Relaxed structures from a DFT study of gaseous SnHI2; name: hydridodiiodotin

They can include metastable forms and fragments. An ion may have rearranged or come apart. Learned potentials proposed many of the starting structures.

The neutral form of SnHI2 (1 H, 2 I and 1 Sn atoms, doublet), relaxed in ωB97X-D3(BJ):
4
pbc="F F F"
Sn -0.451 -0.146 -0.472
H 0.79 -1.065 -1.237
I 0.426 2.34 -0.256
I -0.764 -1.129 1.964

The cation of SnHI2 (1 H, 2 I and 1 Sn atoms, charge +1, singlet), relaxed in ωB97X-D3(BJ):
4
pbc="F F F"
Sn 0.054 -0.129 -0.173
H 0.481 -1.108 -1.474
I 0.271 2.395 -0.336
I -0.806 -1.158 1.983

The anion of SnHI2 (1 H, 2 I and 1 Sn atoms, charge -1, singlet), relaxed in ωB97X-D3(BJ):
4
pbc="F F F"
Sn 0.813 0.192 0.547
H 1.122 -0.88 -0.835
I -0.545 2.034 -1.077
I -1.389 -1.346 1.365
